Relaxed crystal structures

CsY2CuO4 (P-6m2), relaxed in r2SCAN+rVV10:
{"group": "P-6m2", "cell": {"a": 3.521, "c": 12.438}, "sites": [["Cs", "1a", 0, 0, 0], ["Cu", "1b", 0, 0, 0.5], ["Y", "2h", "1/3", "2/3", 0.2734], ["O", "2g", 0, 0, 0.355], ["O", "2i", "2/3", "1/3", 0.1825]]}

CsCuSc2O4 (P-6m2), relaxed in r2SCAN+rVV10:
{"group": "P-6m2", "cell": {"a": 3.277, "c": 12.294}, "sites": [["Cs", "1a", 0, 0, 0], ["Cu", "1b", 0, 0, 0.5], ["Sc", "2h", "1/3", "2/3", 0.273], ["O", "2g", 0, 0, 0.3525], ["O", "2i", "2/3", "1/3", 0.1863]]}

CsRbSc2O4 (Pmma), relaxed in r2SCAN+rVV10:
{"group": "Pmma", "cell": {"a": 13.072, "b": 3.286, "c": 5.665}, "sites": [["Cs", "2e", 0.25, 0, 0.6691], ["Rb", "2f", 0.25, 0.5, 0.1687], ["Sc", "2a", 0, 0, 0], ["Sc", "2d", 0, 0.5, 0.5], ["O", "4i", 0.082, 0, 0.3323], ["O", "4j", 0.0802, 0.5, 0.8342]]}

CsRbSc2O4 (P2/m), relaxed in r2SCAN+rVV10:
{"group": "P2/m", "cell": {"a": 5.665, "b": 3.285, "c": 6.821, "beta": 106.24}, "sites": [["Sc", "1a", 0, 0, 0], ["Sc", "1e", 0.5, 0.5, 0], ["Cs", "1f", 0, 0.5, 0.5], ["Rb", "1g", 0.5, 0, 0.5], ["O", "2m", 0.7197, 0, 0.1602], ["O", "2n", 0.2228, 0.5, 0.1637]]}

Cs2Rb3Sc5O10 (C2/m), relaxed in r2SCAN+rVV10:
{"group": "C2/m", "cell": {"a": 28.266, "b": 3.276, "c": 9.983, "beta": 139.28}, "sites": [["Cs", "4i", 0.3996, 0, 0.4998], ["Rb", "2c", 0, 0, 0.5], ["Rb", "4i", 0.2011, 0, 0.4988], ["Sc", "2a", 0, 0, 0], ["Sc", "4i", 0.2002, 0, 0.0025], ["Sc", "4i", 0.3987, 0, -0.0041], ["O", "4i", 0.1798, 0, 0.1719], ["O", "4i", 0.378, 0, 0.1629], ["O", "4i", 0.5775, 0, 0.1654], ["O", "4i", 0.7754, 0, 0.1597], ["O", "4i", 0.9744, 0, 0.1564]]}
